Relaxed point defects in InGaO3 (R3m)

Each is one defect in a periodic cell, named by the atoms that it adds and removes. Nearby atoms may have rearranged, and its site needn't be the most stable one. Unless it was free, the lattice is the bulk crystal's, which may come from another functional.

O in place of one Ga atom (Ga15In16O49, charge -5), loosely relaxed in r2SCAN:
80
Lattice="6.6181 -3.821 -6.0689 0 7.642 -6.0689 6.6181 3.821 6.0689" pbc="T T T"
O 6.617 3.819 -9.165
Ga 4.95 2.912 -9.098
Ga 8.28 2.913 -9.096
Ga 6.615 0.009 -9.006
O 4.895 2.883 -7.179
O 8.336 2.884 -7.178
O 6.617 5.656 -7.151
O 6.613 0.004 -7.057
O 3.289 5.737 -7.114
O 9.943 5.734 -7.108
In 6.617 -3.799 -6.058
In 3.299 1.939 -6.075
In 9.934 1.941 -6.076
In 6.616 1.966 -6.078
In 1.642 4.797 -6.055
In 11.589 4.796 -6.053
In 4.969 4.813 -5.88
In 8.263 4.812 -5.868
In 4.905 -0.943 -5.783
In 8.328 -0.938 -5.805
O 6.613 3.82 -5.195
O 3.232 3.806 -5.05
O 5.041 6.818 -5.1
O 8.186 6.817 -5.097
O 6.628 -1.939 -5.039
O 4.966 1.041 -4.983
O 8.268 1.037 -4.994
O 10.001 3.804 -5.045
O 1.675 6.72 -5.012
O 11.557 6.721 -5.011
O 4.782 -1.234 -3.334
O 8.46 -1.188 -3.309
O 4.718 4.93 -3.24
O 8.511 4.928 -3.243
Ga 8.033 1.23 -3.057
O 6.637 2.468 -3.077
O 1.607 4.8 -3.068
O 11.622 4.8 -3.068
Ga 4.989 6.687 -3.066
Ga 8.237 6.685 -3.063
O 3.36 7.64 -3.085
O 9.867 7.633 -3.083
Ga 6.618 -1.782 -3.009
Ga 1.707 1.011 -3.01
Ga 11.527 1.013 -3.005
Ga 5.215 1.27 -3.048
O 3.324 1.995 -3.043
O 9.912 1.991 -3.043
Ga 3.285 3.871 -3.013
Ga 9.943 3.868 -3.008
O 6.613 7.68 -3.017
Ga 3.411 9.507 -3.031
Ga 9.818 9.499 -3.035
O 6.604 0.066 -2.702
O 1.661 0.994 -1.051
O 8.365 1.05 -1.136
O 4.865 1.061 -1.133
O 4.997 6.718 -1.072
O 8.232 6.716 -1.071
O 6.616 9.581 -1.062
O 11.573 0.997 -1.044
O 3.259 3.856 -1.027
O 9.976 3.854 -1.023
O 6.614 3.966 -0.891
In 6.615 0.033 -0.349
In 5.009 2.932 -0.068
In 8.219 2.927 -0.08
In 3.341 0.025 -0.027
In 9.888 0.023 -0.025
In 6.615 5.773 0.08
O 3.488 1.893 1
O 6.614 1.871 1.007
O 9.73 1.89 0.998
O 4.906 4.825 1.125
O 8.326 4.824 1.124
O 6.616 7.671 1.087
Ga 6.615 1.921 2.933
O 5.01 2.901 3.045
O 8.222 2.899 3.042
O 6.617 5.75 3.023

O in place of one Ga atom (Ga15In16O49, charge +2, atomic moments summing to 2.6 μB), loosely relaxed in r2SCAN:
80
Lattice="6.6181 -3.821 -6.0689 0 7.642 -6.0689 6.6181 3.821 6.0689" pbc="T T T"
In 6.619 3.823 -12.097
Ga 6.619 0.018 -9.099
Ga 4.966 2.872 -9.11
O 6.619 3.827 -9.116
Ga 9.911 5.734 -9.09
O 4.924 2.843 -7.164
O 8.311 2.847 -7.165
O 6.619 5.784 -7.184
O 6.613 0.018 -7.125
O 3.3 5.736 -7.142
O 9.933 5.738 -7.141
In 4.99 -0.946 -6.055
In 8.242 -0.947 -6.051
In 3.31 1.912 -6.064
In 6.618 1.955 -6.062
In 1.658 4.797 -6.053
In 4.982 4.773 -6.095
In 8.256 4.775 -6.09
In 11.58 4.798 -6.058
In 3.283 7.625 -6.051
In 9.951 7.629 -6.053
O 6.618 3.852 -5.133
O 6.615 -1.902 -4.999
O 4.976 0.978 -4.967
O 8.259 0.977 -4.971
O 3.317 3.825 -5.014
O 9.926 3.823 -5.016
O 1.652 6.684 -5.001
O 4.967 6.694 -5.021
O 8.272 6.697 -5.019
O 11.583 6.686 -5.003
O 4.952 -0.949 -3.064
O 8.284 -0.949 -3.066
O 3.219 1.907 -3.109
O 10.015 1.903 -3.11
Ga 3.219 3.804 -3.056
Ga 10.029 3.799 -3.055
O 1.619 4.779 -3.071
O 11.62 4.781 -3.067
Ga 4.958 6.783 -3.069
Ga 8.287 6.794 -3.06
O 3.299 7.675 -3.065
O 6.62 7.692 -3.089
O 9.945 7.681 -3.066
Ga 3.323 -1.903 -3.022
Ga 6.617 -1.904 -3.05
Ga 4.82 0.923 -3.034
Ga 8.411 0.921 -3.037
O 6.622 1.944 -2.996
O 4.756 4.905 -2.995
O 8.49 4.909 -3.044
Ga 1.655 6.692 -3.041
O 6.672 3.288 -2.641
O 6.609 3.499 -1.288
O 1.632 0.95 -1.082
O 4.937 0.977 -1.103
O 8.296 0.98 -1.103
O 11.602 0.951 -1.083
O 3.313 3.806 -1.077
O 9.903 3.812 -1.083
O 4.983 6.674 -1.096
O 8.256 6.666 -1.098
O 6.619 9.571 -1.089
In 6.618 -0.002 -0.016
In 3.308 5.733 -0.003
In 6.616 5.815 0.04
In 4.877 2.809 0.105
In 8.349 2.813 0.108
O 6.615 1.928 1.012
O 5.024 4.748 0.975
O 8.21 4.752 0.98
O 6.618 7.682 1.044
O 3.244 1.883 1.062
O 9.988 1.89 1.06
O 4.954 2.867 2.935
O 8.28 2.869 2.933
Ga 6.618 1.936 3.029
Ga 5.012 4.761 3.035
Ga 8.222 4.764 3.037
O 6.616 5.754 2.956

O in place of one Ga atom (Ga15In16O49, charge -4, atomic moments summing to 0.9 μB), loosely relaxed in r2SCAN:
80
Lattice="6.6181 -3.821 -6.0689 0 7.642 -6.0689 6.6181 3.821 6.0689" pbc="T T T"
In 6.616 3.86 -12.068
O 6.617 3.89 -9.165
Ga 6.616 0.032 -9.063
Ga 4.969 2.932 -9.071
Ga 8.264 2.931 -9.071
O 6.615 0.007 -7.099
O 4.928 2.905 -7.143
O 8.304 2.904 -7.143
O 3.286 5.736 -7.098
O 6.614 5.66 -7.098
O 9.947 5.735 -7.097
In 6.616 1.946 -6.044
In 4.924 -0.938 -5.936
In 8.307 -0.937 -5.941
In 4.966 4.808 -5.809
In 8.266 4.808 -5.811
O 6.617 3.779 -5.089
O 5.032 6.845 -5.085
O 8.199 6.844 -5.086
O 6.618 -1.86 -4.98
O 4.937 0.992 -5.027
O 8.294 0.99 -5.027
O 3.197 3.782 -5.046
O 10.035 3.782 -5.045
O 1.66 6.722 -4.997
O 11.573 6.723 -4.997
O 6.616 2.234 -3.26
O 4.721 4.929 -3.314
O 8.51 4.929 -3.313
O 4.746 -1.031 -3.206
O 8.486 -1.032 -3.199
Ga 5.022 1.012 -3.062
Ga 8.209 1.012 -3.061
O 3.292 1.962 -3.073
O 9.939 1.962 -3.073
O 1.606 4.827 -3.06
O 11.626 4.828 -3.061
Ga 4.974 6.698 -3.08
Ga 8.257 6.698 -3.082
O 3.33 7.662 -3.086
O 9.901 7.662 -3.085
Ga 6.617 -1.725 -2.966
Ga 1.672 0.999 -3.025
Ga 11.56 0.999 -3.025
Ga 3.281 3.866 -3.043
Ga 9.95 3.866 -3.042
O 6.616 7.679 -3.008
Ga 3.401 9.531 -3.027
Ga 9.832 9.531 -3.027
O 6.615 0.16 -2.543
O 1.629 0.997 -1.051
O 4.817 1.078 -1.107
O 8.414 1.079 -1.107
O 3.28 3.859 -1.077
O 9.951 3.858 -1.077
O 4.981 6.703 -1.1
O 8.25 6.703 -1.1
O 6.615 9.593 -1.058
O 11.603 0.998 -1.05
O 6.615 3.891 -0.937
In 6.615 0.066 -0.282
In 3.318 0.026 0.001
In 9.914 0.026 -0.001
In 4.998 2.927 -0.046
In 8.233 2.927 -0.045
In 6.616 5.736 0.004
In 3.321 5.755 -0.028
In 9.91 5.754 -0.03
In 4.979 8.618 0.002
In 8.253 8.618 0
O 3.412 1.919 1.021
O 6.615 1.884 1.031
O 9.818 1.917 1.021
O 4.931 4.811 1.091
O 8.302 4.811 1.09
O 6.617 7.647 1.057
Ga 6.616 1.919 2.977
O 5.007 2.902 3.046
O 8.225 2.902 3.045
O 6.616 5.763 3.012
